Relaxed structures from a DFT study of these cases:
- a 2-atom Ti cluster on bare GaN(10-10)
- a single Ti adatom on bare GaN(10-10)
- a 3-atom Ti cluster on bare GaN(10-10)
- a 4-atom Ti cluster on bare GaN(10-10)
- a 5-atom Ti cluster on bare GaN(10-10)
- a 6-atom Ti cluster on bare GaN(10-10)

They can include metastable forms and reference structures, such as a clean host or a free molecule. Learned potentials proposed many of the starting structures, and made any amorphous part.

A slab (Ga48N48Ti4, net moment 4 μB), relaxed in r2SCAN+rVV10 with the first 48 atoms held:
100
Lattice="10.8451 0 0 -4.9375 9.0948 0 0 0 27.6" pbc="T T F"
N 8.517 0.959 2
N 0.464 2.475 2
N 3.256 3.991 2
N 6.048 5.507 2
N -2.005 7.022 2
N 0.787 8.538 2
Ga 1.319 0.9 2.248
Ga 4.111 2.416 2.248
Ga 6.903 3.932 2.248
Ga -1.15 5.448 2.248
Ga 1.642 6.964 2.248
Ga 4.434 8.479 2.248
Ga 6.825 0.746 2.797
Ga -1.228 2.262 2.797
Ga 1.564 3.778 2.797
Ga 4.356 5.293 2.797
Ga -3.697 6.809 2.797
Ga -0.904 8.325 2.797
N 3.105 0.939 2.882
N 5.898 2.455 2.882
N -2.156 3.97 2.882
N 0.637 5.486 2.882
N 3.429 7.002 2.882
N -4.624 8.518 2.882
N 7.118 0.207 4.729
N -0.935 1.723 4.729
N 1.857 3.238 4.729
N 4.649 4.754 4.729
N -3.404 6.27 4.729
N -0.612 7.786 4.729
Ga -0.011 0.02 4.779
Ga 2.781 1.536 4.779
Ga 5.573 3.052 4.779
Ga -2.48 4.567 4.779
Ga 0.312 6.083 4.779
Ga 3.105 7.599 4.779
N 1.699 0.199 5.649
Ga 8.215 1.514 5.622
N 4.491 1.715 5.649
Ga 0.162 3.03 5.622
N 7.284 3.231 5.649
Ga 2.955 4.546 5.622
N -0.77 4.747 5.649
Ga 5.747 6.062 5.622
N 2.023 6.263 5.649
Ga -2.306 7.578 5.622
N 4.815 7.778 5.649
Ga 0.486 9.093 5.622
Ga 1.396 0.768 7.502
N 8.519 0.963 7.469
Ga 4.187 2.276 7.51
N 0.46 2.475 7.469
Ga 6.98 3.787 7.501
N 3.246 3.988 7.487
Ga -1.071 5.305 7.501
N 6.046 5.5 7.478
Ga 1.719 6.823 7.51
N -1.998 7.021 7.478
Ga 4.503 8.343 7.502
N 0.795 8.544 7.487
Ga 4.333 5.325 8.347
Ga -3.713 6.839 8.334
Ga -0.917 8.362 8.348
Ga 6.838 0.781 8.38
N 3.09 0.966 8.411
Ga -1.238 2.281 8.386
N 5.891 2.485 8.411
Ga 1.528 3.786 8.38
N -2.169 3.994 8.403
N 0.614 5.507 8.411
N 3.414 7.029 8.411
N -4.634 8.534 8.375
N 7.139 0.198 10.242
N -0.921 1.699 10.185
N 1.854 3.216 10.242
N -3.39 6.244 10.224
Ga -0.001 0.002 10.267
Ga 2.795 1.517 10.342
Ga 5.576 3.012 10.301
Ga -2.458 4.526 10.268
N 4.661 4.734 10.255
Ga 0.343 6.059 10.302
Ga 3.113 7.578 10.342
N -0.602 7.766 10.255
Ga 5.365 0.146 10.875
Ga 2.864 4.676 10.873
Ga 5.674 6.214 10.884
Ga -2.393 7.721 10.885
N 1.678 0.205 11.142
N 4.821 7.8 11.143
Ga 8.264 1.467 11.217
N 4.496 1.72 11.152
Ga 0.177 2.964 11.217
N 7.257 3.269 11.176
N -0.789 4.789 11.176
N 2.016 6.26 11.152
Ti 7.697 3.141 13.077
Ti -0.914 4.35 13.078
Ti -0.907 1.67 13.302
Ti -1.576 2.905 15.299

A slab (Ga48N48Ti4, net moment 4 μB), relaxed in r2SCAN+rVV10 with the first 48 atoms held:
100
Lattice="10.8451 0 0 -4.9375 9.0948 0 0 0 27.6" pbc="T T F"
N 8.517 0.959 2
N 0.464 2.475 2
N 3.256 3.991 2
N 6.048 5.507 2
N -2.005 7.022 2
N 0.787 8.538 2
Ga 1.319 0.9 2.248
Ga 4.111 2.416 2.248
Ga 6.903 3.932 2.248
Ga -1.15 5.448 2.248
Ga 1.642 6.964 2.248
Ga 4.434 8.479 2.248
Ga 6.825 0.746 2.797
Ga -1.228 2.262 2.797
Ga 1.564 3.778 2.797
Ga 4.356 5.293 2.797
Ga -3.697 6.809 2.797
Ga -0.904 8.325 2.797
N 3.105 0.939 2.882
N 5.898 2.455 2.882
N -2.156 3.97 2.882
N 0.637 5.486 2.882
N 3.429 7.002 2.882
N -4.624 8.518 2.882
N 7.118 0.207 4.729
N -0.935 1.723 4.729
N 1.857 3.238 4.729
N 4.649 4.754 4.729
N -3.404 6.27 4.729
N -0.612 7.786 4.729
Ga -0.011 0.02 4.779
Ga 2.781 1.536 4.779
Ga 5.573 3.052 4.779
Ga -2.48 4.567 4.779
Ga 0.312 6.083 4.779
Ga 3.105 7.599 4.779
N 1.699 0.199 5.649
Ga 8.215 1.514 5.622
N 4.491 1.715 5.649
Ga 0.162 3.03 5.622
N 7.284 3.231 5.649
Ga 2.955 4.546 5.622
N -0.77 4.747 5.649
Ga 5.747 6.062 5.622
N 2.023 6.263 5.649
Ga -2.306 7.578 5.622
N 4.815 7.778 5.649
Ga 0.486 9.093 5.622
Ga 1.387 0.772 7.501
N 8.511 0.951 7.477
Ga 4.209 2.281 7.522
N 0.46 2.479 7.455
Ga 6.958 3.784 7.489
N 3.266 3.992 7.469
Ga -1.072 5.317 7.462
N 6.026 5.501 7.494
Ga 1.73 6.84 7.501
N -2 7.025 7.477
Ga 4.483 8.324 7.526
N 0.812 8.561 7.504
N -2.153 3.986 8.335
Ga 7.115 6.859 8.318
Ga -0.917 8.382 8.33
N 3.093 0.968 8.387
Ga 9.618 2.257 8.378
Ga 1.56 3.781 8.358
Ga 4.309 5.304 8.411
N 0.619 5.502 8.369
N 6.196 8.541 8.383
Ga 6.861 0.784 8.452
N 5.91 2.489 8.454
N 3.38 7.017 8.481
Ga 8.355 4.567 10.105
N 9.913 1.688 10.176
N 1.887 3.216 10.154
Ga 0.303 6.088 10.164
N -3.391 6.272 10.208
N -0.604 7.789 10.227
Ga 2.819 1.522 10.305
N 4.633 4.717 10.298
Ga 5.87 9.071 10.294
N 7.184 0.216 10.371
Ga 5.645 3.035 10.381
Ga 3.06 7.528 10.444
Ga 5.378 0.151 10.909
Ga 5.668 6.18 10.885
Ga -2.39 7.742 10.884
N 1.673 0.223 11.12
N 4.511 1.724 11.137
Ga 0.268 2.847 11.145
N 7.365 3.35 11.212
Ga 2.913 4.495 11.208
N -0.821 4.804 11.168
N 4.802 7.747 11.159
N 1.859 6.186 11.304
Ga 8.341 1.531 11.404
Ti -2.039 3.872 12.595
Ti 0.582 4.983 12.604
Ti -0.416 2.251 13.598
Ti -0.788 4.476 14.767

A slab (Ga48N48Ti4, net moment 4 μB), relaxed in r2SCAN+rVV10 with the first 48 atoms held:
100
Lattice="10.8451 0 0 -4.9375 9.0948 0 0 0 27.6" pbc="T T F"
N 8.517 0.959 2
N 0.464 2.475 2
N 3.256 3.991 2
N 6.048 5.507 2
N -2.005 7.022 2
N 0.787 8.538 2
Ga 1.319 0.9 2.248
Ga 4.111 2.416 2.248
Ga 6.903 3.932 2.248
Ga -1.15 5.448 2.248
Ga 1.642 6.964 2.248
Ga 4.434 8.479 2.248
Ga 6.825 0.746 2.797
Ga -1.228 2.262 2.797
Ga 1.564 3.778 2.797
Ga 4.356 5.293 2.797
Ga -3.697 6.809 2.797
Ga -0.904 8.325 2.797
N 3.105 0.939 2.882
N 5.898 2.455 2.882
N -2.156 3.97 2.882
N 0.637 5.486 2.882
N 3.429 7.002 2.882
N -4.624 8.518 2.882
N 7.118 0.207 4.729
N -0.935 1.723 4.729
N 1.857 3.238 4.729
N 4.649 4.754 4.729
N -3.404 6.27 4.729
N -0.612 7.786 4.729
Ga -0.011 0.02 4.779
Ga 2.781 1.536 4.779
Ga 5.573 3.052 4.779
Ga -2.48 4.567 4.779
Ga 0.312 6.083 4.779
Ga 3.105 7.599 4.779
N 1.699 0.199 5.649
Ga 8.215 1.514 5.622
N 4.491 1.715 5.649
Ga 0.162 3.03 5.622
N 7.284 3.231 5.649
Ga 2.955 4.546 5.622
N -0.77 4.747 5.649
Ga 5.747 6.062 5.622
N 2.023 6.263 5.649
Ga -2.306 7.578 5.622
N 4.815 7.778 5.649
Ga 0.486 9.093 5.622
Ga 1.693 6.847 7.427
Ga 1.38 0.772 7.525
N 8.504 0.972 7.503
Ga 4.2 2.265 7.517
N 0.44 2.482 7.508
Ga 6.998 3.785 7.538
N 3.258 3.968 7.464
Ga -1.109 5.302 7.476
N 6.056 5.498 7.492
N -2.007 7.039 7.491
Ga 4.537 8.38 7.459
N 0.787 8.558 7.487
N 3.453 6.956 8.211
N 0.64 5.484 8.296
Ga 6.792 0.807 8.45
N 3.067 0.997 8.417
Ga 9.573 2.287 8.446
N 5.879 2.506 8.433
Ga 1.594 3.769 8.397
Ga 4.354 5.231 8.382
Ga 7.127 6.84 8.366
Ga -0.927 8.418 8.373
N 6.182 8.548 8.449
N -2.148 4.029 8.472
Ga 3.119 7.602 9.896
Ga 0.251 6.138 10.005
N 7.14 0.145 10.247
N -0.652 7.796 10.219
N 9.876 1.766 10.347
N 1.913 3.286 10.293
N 4.594 4.727 10.295
N 7.433 6.253 10.295
Ga -0.037 0.069 10.372
Ga 2.838 1.532 10.381
Ga 5.615 2.985 10.407
Ga -2.456 4.526 10.418
Ga 0.134 3.182 10.904
Ga 5.64 6.162 10.886
Ga -2.416 7.766 10.867
N 1.967 6.452 10.993
N 4.701 7.763 11.128
N 1.662 0.236 11.163
N 4.532 1.649 11.155
N 7.306 3.24 11.197
N -0.623 4.886 11.261
Ga 0.482 9.088 11.344
Ga 8.104 1.544 11.444
Ga 2.956 4.588 11.419
Ti 2.974 8.014 12.291
Ti 0.836 6.04 12.48
Ti 1.334 8.203 14.036
Ti 2.803 5.987 14.068

A slab (Ga48N48Ti4, net moment 2 μB), relaxed in r2SCAN+rVV10 with the first 48 atoms held:
100
Lattice="10.8451 0 0 -4.9375 9.0948 0 0 0 27.6" pbc="T T F"
N 8.517 0.959 2
N 0.464 2.475 2
N 3.256 3.991 2
N 6.048 5.507 2
N -2.005 7.022 2
N 0.787 8.538 2
Ga 1.319 0.9 2.248
Ga 4.111 2.416 2.248
Ga 6.903 3.932 2.248
Ga -1.15 5.448 2.248
Ga 1.642 6.964 2.248
Ga 4.434 8.479 2.248
Ga 6.825 0.746 2.797
Ga -1.228 2.262 2.797
Ga 1.564 3.778 2.797
Ga 4.356 5.293 2.797
Ga -3.697 6.809 2.797
Ga -0.904 8.325 2.797
N 3.105 0.939 2.882
N 5.898 2.455 2.882
N -2.156 3.97 2.882
N 0.637 5.486 2.882
N 3.429 7.002 2.882
N -4.624 8.518 2.882
N 7.118 0.207 4.729
N -0.935 1.723 4.729
N 1.857 3.238 4.729
N 4.649 4.754 4.729
N -3.404 6.27 4.729
N -0.612 7.786 4.729
Ga -0.011 0.02 4.779
Ga 2.781 1.536 4.779
Ga 5.573 3.052 4.779
Ga -2.48 4.567 4.779
Ga 0.312 6.083 4.779
Ga 3.105 7.599 4.779
N 1.699 0.199 5.649
Ga 8.215 1.514 5.622
N 4.491 1.715 5.649
Ga 0.162 3.03 5.622
N 7.284 3.231 5.649
Ga 2.955 4.546 5.622
N -0.77 4.747 5.649
Ga 5.747 6.062 5.622
N 2.023 6.263 5.649
Ga -2.306 7.578 5.622
N 4.815 7.778 5.649
Ga 0.486 9.093 5.622
Ga 1.395 0.769 7.502
N 8.52 0.964 7.47
Ga 4.187 2.276 7.51
N 0.457 2.475 7.47
Ga 6.981 3.786 7.501
N 3.246 3.988 7.484
Ga -1.07 5.303 7.501
N 6.046 5.499 7.478
Ga 1.718 6.823 7.51
N -1.997 7.02 7.478
Ga 4.503 8.343 7.502
N 0.795 8.545 7.484
Ga 4.331 5.324 8.345
Ga -3.713 6.84 8.331
Ga -0.917 8.364 8.345
Ga 6.839 0.78 8.38
N 3.091 0.967 8.411
Ga -1.237 2.278 8.394
N 5.892 2.484 8.413
Ga 1.528 3.784 8.379
N -2.168 3.993 8.406
N 0.615 5.507 8.413
N 3.413 7.029 8.411
N -4.633 8.535 8.377
N 7.14 0.196 10.239
N -0.922 1.698 10.199
N 1.854 3.214 10.239
N 4.659 4.734 10.249
N -3.39 6.245 10.223
N -0.599 7.767 10.249
Ga -0.001 0.001 10.269
Ga 2.798 1.517 10.342
Ga 5.576 3.015 10.301
Ga -2.458 4.527 10.266
Ga 0.342 6.061 10.301
Ga 3.111 7.575 10.342
Ga 5.366 0.146 10.871
Ga 2.862 4.674 10.87
Ga 5.671 6.212 10.873
Ga -2.391 7.723 10.873
N 1.681 0.204 11.14
N 4.821 7.796 11.14
Ga 8.265 1.452 11.234
N 4.5 1.72 11.153
Ga 0.187 2.954 11.234
N 7.254 3.28 11.179
N -0.794 4.798 11.179
N 2.014 6.258 11.153
Ti 7.699 3.131 13.07
Ti -0.912 4.344 13.07
Ti -0.917 1.69 13.361
Ti -1.799 3.313 15.399

A slab (Ga48N48Ti4, net moment 2 μB), relaxed in PBEsol with the first 48 atoms held:
100
Lattice="10.8451 0 0 -4.9375 9.0948 0 0 0 27.6" pbc="T T F"
N 8.517 0.959 2
N 0.464 2.475 2
N 3.256 3.991 2
N 6.048 5.507 2
N -2.005 7.022 2
N 0.787 8.538 2
Ga 1.319 0.9 2.248
Ga 4.111 2.416 2.248
Ga 6.903 3.932 2.248
Ga -1.15 5.448 2.248
Ga 1.642 6.964 2.248
Ga 4.434 8.479 2.248
Ga 6.825 0.746 2.797
Ga -1.228 2.262 2.797
Ga 1.564 3.778 2.797
Ga 4.356 5.293 2.797
Ga -3.697 6.809 2.797
Ga -0.904 8.325 2.797
N 3.105 0.939 2.882
N 5.898 2.455 2.882
N -2.156 3.97 2.882
N 0.637 5.486 2.882
N 3.429 7.002 2.882
N -4.624 8.518 2.882
N 7.118 0.207 4.729
N -0.935 1.723 4.729
N 1.857 3.238 4.729
N 4.649 4.754 4.729
N -3.404 6.27 4.729
N -0.612 7.786 4.729
Ga -0.011 0.02 4.779
Ga 2.781 1.536 4.779
Ga 5.573 3.052 4.779
Ga -2.48 4.567 4.779
Ga 0.312 6.083 4.779
Ga 3.105 7.599 4.779
N 1.699 0.199 5.649
Ga 8.215 1.514 5.622
N 4.491 1.715 5.649
Ga 0.162 3.03 5.622
N 7.284 3.231 5.649
Ga 2.955 4.546 5.622
N -0.77 4.747 5.649
Ga 5.747 6.062 5.622
N 2.023 6.263 5.649
Ga -2.306 7.578 5.622
N 4.815 7.778 5.649
Ga 0.486 9.093 5.622
Ga 1.366 0.764 7.485
N 8.509 0.964 7.508
Ga 4.199 2.302 7.486
N 0.457 2.481 7.475
Ga 6.998 3.804 7.517
N 3.255 3.999 7.475
Ga -1.094 5.309 7.481
N 6.048 5.515 7.508
Ga 1.728 6.841 7.481
N -2.006 7.024 7.475
Ga 4.489 8.331 7.517
N 0.786 8.541 7.475
N 3.09 0.967 8.33
N 0.63 5.498 8.332
Ga 6.795 0.742 8.418
Ga -1.22 2.3 8.408
N 5.9 2.478 8.4
Ga 1.559 3.787 8.412
Ga 4.32 5.308 8.407
Ga -3.677 6.832 8.418
Ga -0.929 8.37 8.367
N 6.2 8.528 8.4
N -2.145 4.016 8.458
N 3.384 7.018 8.458
Ga 2.785 1.528 10.143
Ga 0.28 6.143 10.069
N 1.873 3.209 10.198
N -0.625 7.811 10.178
N 7.088 0.139 10.316
N -0.923 1.718 10.276
Ga 5.671 3.095 10.254
N 4.647 4.742 10.276
N -3.33 6.258 10.316
Ga 5.807 9.057 10.253
Ga -2.402 4.535 10.379
Ga 3.089 7.516 10.379
Ga 8.138 1.613 10.892
Ga 5.706 6.181 10.892
N 1.666 0.19 10.989
N 4.517 1.738 10.988
N 7.323 3.227 11.18
N 4.797 7.743 11.179
N -0.653 4.845 11.252
N 1.877 6.218 11.252
Ga -2.225 7.559 11.317
Ga 0.457 9.016 11.317
Ga 0.328 2.803 11.416
Ga 3.055 4.284 11.417
Ti 0.746 5.284 12.393
Ti 1.867 0.535 12.784
Ti 4.117 1.758 12.783
Ti -0.857 8.238 13.537

A slab (Ga48N48Ti4, net moment 2 μB), relaxed in rev-vdW-DF2 with the first 48 atoms held:
100
Lattice="10.8451 0 0 -4.9375 9.0948 0 0 0 27.6" pbc="T T F"
N 8.517 0.959 2
N 0.464 2.475 2
N 3.256 3.991 2
N 6.048 5.507 2
N -2.005 7.022 2
N 0.787 8.538 2
Ga 1.319 0.9 2.248
Ga 4.111 2.416 2.248
Ga 6.903 3.932 2.248
Ga -1.15 5.448 2.248
Ga 1.642 6.964 2.248
Ga 4.434 8.479 2.248
Ga 6.825 0.746 2.797
Ga -1.228 2.262 2.797
Ga 1.564 3.778 2.797
Ga 4.356 5.293 2.797
Ga -3.697 6.809 2.797
Ga -0.904 8.325 2.797
N 3.105 0.939 2.882
N 5.898 2.455 2.882
N -2.156 3.97 2.882
N 0.637 5.486 2.882
N 3.429 7.002 2.882
N -4.624 8.518 2.882
N 7.118 0.207 4.729
N -0.935 1.723 4.729
N 1.857 3.238 4.729
N 4.649 4.754 4.729
N -3.404 6.27 4.729
N -0.612 7.786 4.729
Ga -0.011 0.02 4.779
Ga 2.781 1.536 4.779
Ga 5.573 3.052 4.779
Ga -2.48 4.567 4.779
Ga 0.312 6.083 4.779
Ga 3.105 7.599 4.779
N 1.699 0.199 5.649
Ga 8.215 1.514 5.622
N 4.491 1.715 5.649
Ga 0.162 3.03 5.622
N 7.284 3.231 5.649
Ga 2.955 4.546 5.622
N -0.77 4.747 5.649
Ga 5.747 6.062 5.622
N 2.023 6.263 5.649
Ga -2.306 7.578 5.622
N 4.815 7.778 5.649
Ga 0.486 9.093 5.622
Ga 1.368 0.761 7.501
N 8.509 0.965 7.523
Ga 4.201 2.299 7.502
N 0.458 2.482 7.491
Ga 6.998 3.801 7.537
N 3.253 3.999 7.491
Ga -1.093 5.303 7.499
N 6.047 5.516 7.523
Ga 1.732 6.837 7.498
N -2.007 7.024 7.488
Ga 4.493 8.329 7.537
N 0.786 8.541 7.488
N 3.091 0.966 8.361
Ga -1.218 2.297 8.442
N 5.898 2.476 8.439
Ga 4.322 5.304 8.442
N 0.631 5.495 8.365
Ga -0.925 8.363 8.402
N 6.203 8.529 8.439
Ga 6.798 0.737 8.451
Ga 1.563 3.78 8.455
N -2.147 4.016 8.495
Ga -3.674 6.827 8.451
N 3.386 7.02 8.495
Ga 0.284 6.135 10.112
Ga 2.786 1.527 10.181
N -0.625 7.811 10.225
N -0.923 1.721 10.322
Ga 5.666 3.087 10.306
N 1.871 3.213 10.262
N 4.644 4.743 10.322
Ga 5.817 9.057 10.305
N 7.085 0.141 10.362
Ga -2.405 4.533 10.432
N -3.331 6.262 10.362
Ga 3.093 7.518 10.431
Ga 8.142 1.607 10.976
Ga 5.709 6.173 10.976
N 1.674 0.203 11.071
N 4.502 1.738 11.072
N 7.316 3.229 11.257
N -0.66 4.857 11.322
N 1.87 6.231 11.322
N 4.799 7.75 11.256
Ga -2.215 7.546 11.398
Ga 0.463 9 11.398
Ga 0.323 2.796 11.509
Ga 3.064 4.285 11.509
Ti 0.729 5.317 12.477
Ti 1.859 0.528 12.88
Ti 4.127 1.76 12.88
Ti -0.842 8.21 13.651

A slab (Ga48N48Ti4, net moment 2 μB), relaxed in PBEsol with the first 48 atoms held:
100
Lattice="10.8451 0 0 -4.9375 9.0948 0 0 0 27.6" pbc="T T F"
N 8.517 0.959 2
N 0.464 2.475 2
N 3.256 3.991 2
N 6.048 5.507 2
N -2.005 7.022 2
N 0.787 8.538 2
Ga 1.319 0.9 2.248
Ga 4.111 2.416 2.248
Ga 6.903 3.932 2.248
Ga -1.15 5.448 2.248
Ga 1.642 6.964 2.248
Ga 4.434 8.479 2.248
Ga 6.825 0.746 2.797
Ga -1.228 2.262 2.797
Ga 1.564 3.778 2.797
Ga 4.356 5.293 2.797
Ga -3.697 6.809 2.797
Ga -0.904 8.325 2.797
N 3.105 0.939 2.882
N 5.898 2.455 2.882
N -2.156 3.97 2.882
N 0.637 5.486 2.882
N 3.429 7.002 2.882
N -4.624 8.518 2.882
N 7.118 0.207 4.729
N -0.935 1.723 4.729
N 1.857 3.238 4.729
N 4.649 4.754 4.729
N -3.404 6.27 4.729
N -0.612 7.786 4.729
Ga -0.011 0.02 4.779
Ga 2.781 1.536 4.779
Ga 5.573 3.052 4.779
Ga -2.48 4.567 4.779
Ga 0.312 6.083 4.779
Ga 3.105 7.599 4.779
N 1.699 0.199 5.649
Ga 8.215 1.514 5.622
N 4.491 1.715 5.649
Ga 0.162 3.03 5.622
N 7.284 3.231 5.649
Ga 2.955 4.546 5.622
N -0.77 4.747 5.649
Ga 5.747 6.062 5.622
N 2.023 6.263 5.649
Ga -2.306 7.578 5.622
N 4.815 7.778 5.649
Ga 0.486 9.093 5.622
Ga 1.387 0.777 7.502
N 8.509 0.947 7.478
Ga 4.211 2.287 7.527
N 0.462 2.484 7.456
Ga 6.953 3.787 7.491
N 3.265 3.994 7.477
Ga -1.069 5.319 7.463
N 6.017 5.5 7.501
Ga 1.734 6.84 7.503
N -2.003 7.024 7.479
Ga 4.482 8.317 7.531
N 0.812 8.561 7.508
N -2.154 3.983 8.341
Ga 7.112 6.856 8.322
Ga -0.923 8.385 8.332
N 3.093 0.974 8.392
Ga -1.222 2.254 8.369
Ga 1.564 3.782 8.385
Ga 4.303 5.292 8.45
N 0.62 5.505 8.374
N 6.198 8.542 8.386
Ga 6.86 0.782 8.458
N 5.917 2.493 8.476
N 3.379 7.013 8.498
Ga -2.478 4.591 10.099
N 9.918 1.671 10.165
N 1.881 3.219 10.175
Ga 0.31 6.119 10.157
N -3.398 6.277 10.218
N -0.621 7.801 10.225
Ga 2.823 1.525 10.308
N 4.628 4.701 10.339
Ga 5.875 9.051 10.296
N 7.192 0.221 10.384
Ga 5.654 3.035 10.405
Ga 3.057 7.513 10.46
Ga 5.38 0.144 10.922
Ga 5.657 6.174 10.906
Ga -2.398 7.75 10.905
N 1.667 0.236 11.142
N 4.516 1.724 11.165
Ga 0.284 2.788 11.159
N -0.8 4.813 11.168
N 4.797 7.75 11.185
N 7.396 3.375 11.285
Ga 8.368 1.533 11.361
Ga 2.965 4.368 11.423
N 1.817 6.257 11.356
Ti -1.953 3.895 12.513
Ti 0.714 5.006 12.507
Ti -0.141 2.44 13.703
Ti -0.698 4.466 14.746

A slab (Ga48N48Ti4, net moment 2 μB), relaxed in rev-vdW-DF2 with the first 48 atoms held:
100
Lattice="10.8451 0 0 -4.9375 9.0948 0 0 0 27.6" pbc="T T F"
N 8.517 0.959 2
N 0.464 2.475 2
N 3.256 3.991 2
N 6.048 5.507 2
N -2.005 7.022 2
N 0.787 8.538 2
Ga 1.319 0.9 2.248
Ga 4.111 2.416 2.248
Ga 6.903 3.932 2.248
Ga -1.15 5.448 2.248
Ga 1.642 6.964 2.248
Ga 4.434 8.479 2.248
Ga 6.825 0.746 2.797
Ga -1.228 2.262 2.797
Ga 1.564 3.778 2.797
Ga 4.356 5.293 2.797
Ga -3.697 6.809 2.797
Ga -0.904 8.325 2.797
N 3.105 0.939 2.882
N 5.898 2.455 2.882
N -2.156 3.97 2.882
N 0.637 5.486 2.882
N 3.429 7.002 2.882
N -4.624 8.518 2.882
N 7.118 0.207 4.729
N -0.935 1.723 4.729
N 1.857 3.238 4.729
N 4.649 4.754 4.729
N -3.404 6.27 4.729
N -0.612 7.786 4.729
Ga -0.011 0.02 4.779
Ga 2.781 1.536 4.779
Ga 5.573 3.052 4.779
Ga -2.48 4.567 4.779
Ga 0.312 6.083 4.779
Ga 3.105 7.599 4.779
N 1.699 0.199 5.649
Ga 8.215 1.514 5.622
N 4.491 1.715 5.649
Ga 0.162 3.03 5.622
N 7.284 3.231 5.649
Ga 2.955 4.546 5.622
N -0.77 4.747 5.649
Ga 5.747 6.062 5.622
N 2.023 6.263 5.649
Ga -2.306 7.578 5.622
N 4.815 7.778 5.649
Ga 0.486 9.093 5.622
Ga 1.387 0.775 7.519
N 8.509 0.949 7.494
Ga 4.211 2.285 7.544
N 0.461 2.487 7.475
Ga 6.955 3.783 7.508
N 3.262 3.995 7.493
Ga -1.066 5.314 7.479
N 6.017 5.5 7.514
Ga 1.736 6.836 7.522
N -2.002 7.024 7.49
Ga 4.483 8.315 7.549
N 0.812 8.561 7.522
N 3.092 0.975 8.425
Ga -1.219 2.248 8.411
Ga 1.567 3.776 8.431
N -2.151 3.982 8.375
N 0.62 5.504 8.412
Ga 7.115 6.852 8.354
Ga -0.922 8.382 8.365
N 6.197 8.541 8.421
Ga 6.862 0.775 8.493
N 5.916 2.49 8.508
Ga 4.306 5.288 8.484
N 3.379 7.014 8.537
Ga -2.474 4.586 10.142
N 9.911 1.671 10.223
N 1.884 3.226 10.238
Ga 0.307 6.117 10.204
N -3.396 6.278 10.257
N -0.624 7.804 10.265
Ga 5.874 9.046 10.343
N 7.192 0.223 10.432
Ga 2.825 1.52 10.354
Ga 5.658 3.029 10.449
N 4.632 4.699 10.38
Ga 3.058 7.511 10.518
Ga 5.384 0.132 11.013
Ga 5.667 6.16 10.991
Ga -2.393 7.737 10.996
N 1.666 0.236 11.209
N 4.515 1.725 11.237
Ga 0.295 2.766 11.246
N -0.803 4.822 11.246
N 7.391 3.385 11.345
N 4.8 7.747 11.26
N 1.796 6.282 11.438
Ga 8.37 1.518 11.462
Ga 3.005 4.338 11.534
Ti -1.981 3.92 12.589
Ti 0.73 5.021 12.571
Ti -0.259 2.38 13.769
Ti -0.727 4.502 14.831

A slab (Ga48N48Ti5, net moment 2 μB), relaxed in r2SCAN+rVV10 with the first 48 atoms held:
101
Lattice="10.8451 0 0 -4.9375 9.0948 0 0 0 27.6" pbc="T T F"
N 8.517 0.959 2
N 0.464 2.475 2
N 3.256 3.991 2
N 6.048 5.507 2
N -2.005 7.022 2
N 0.787 8.538 2
Ga 1.319 0.9 2.248
Ga 4.111 2.416 2.248
Ga 6.903 3.932 2.248
Ga -1.15 5.448 2.248
Ga 1.642 6.964 2.248
Ga 4.434 8.479 2.248
Ga 6.825 0.746 2.797
Ga -1.228 2.262 2.797
Ga 1.564 3.778 2.797
Ga 4.356 5.293 2.797
Ga -3.697 6.809 2.797
Ga -0.904 8.325 2.797
N 3.105 0.939 2.882
N 5.898 2.455 2.882
N -2.156 3.97 2.882
N 0.637 5.486 2.882
N 3.429 7.002 2.882
N -4.624 8.518 2.882
N 7.118 0.207 4.729
N -0.935 1.723 4.729
N 1.857 3.238 4.729
N 4.649 4.754 4.729
N -3.404 6.27 4.729
N -0.612 7.786 4.729
Ga -0.011 0.02 4.779
Ga 2.781 1.536 4.779
Ga 5.573 3.052 4.779
Ga -2.48 4.567 4.779
Ga 0.312 6.083 4.779
Ga 3.105 7.599 4.779
N 1.699 0.199 5.649
Ga 8.215 1.514 5.622
N 4.491 1.715 5.649
Ga 0.162 3.03 5.622
N 7.284 3.231 5.649
Ga 2.955 4.546 5.622
N -0.77 4.747 5.649
Ga 5.747 6.062 5.622
N 2.023 6.263 5.649
Ga -2.306 7.578 5.622
N 4.815 7.778 5.649
Ga 0.486 9.093 5.622
Ga 1.393 0.769 7.494
N 8.506 0.96 7.48
Ga 4.182 2.283 7.488
N 0.459 2.484 7.496
Ga 6.979 3.801 7.489
N 3.257 3.993 7.467
Ga -1.082 5.312 7.498
N 6.046 5.508 7.468
Ga 1.703 6.832 7.485
N -2.011 7.029 7.496
Ga 4.512 8.356 7.486
N 0.792 8.547 7.479
Ga 6.816 0.76 8.434
N 3.099 0.965 8.398
Ga 9.58 2.269 8.393
N 5.891 2.469 8.375
Ga 1.578 3.811 8.39
N 8.668 3.992 8.409
Ga 4.343 5.319 8.382
N 0.624 5.51 8.396
Ga 7.115 6.812 8.394
N 3.414 7.028 8.364
Ga -0.89 8.355 8.393
N -4.636 8.54 8.397
Ga 5.582 3.046 10.183
N 4.659 4.738 10.166
Ga 3.104 7.589 10.175
Ga 0.054 0.034 10.255
N 7.121 0.195 10.257
Ga 2.761 1.485 10.255
N 9.898 1.694 10.26
N 1.9 3.227 10.262
Ga -2.429 4.554 10.28
Ga 0.273 6.038 10.258
N 7.425 6.229 10.271
N -0.585 7.778 10.256
Ga 0.108 3.14 10.863
Ga -2.367 7.683 10.871
N 4.855 7.741 11.042
N 4.514 1.694 11.097
N 7.279 3.215 11.131
N 2.035 6.203 11.054
N 1.716 0.187 11.159
N -0.758 4.726 11.157
Ga 3.071 4.455 11.32
Ga 5.761 5.911 11.32
Ga 8.262 1.364 11.414
Ga 0.579 8.971 11.421
Ti 2.098 6.757 12.821
Ti 4.415 7.937 12.812
Ti 4.41 2.205 12.863
Ti 6.8 3.465 12.909
Ti 4.547 5.001 13.61
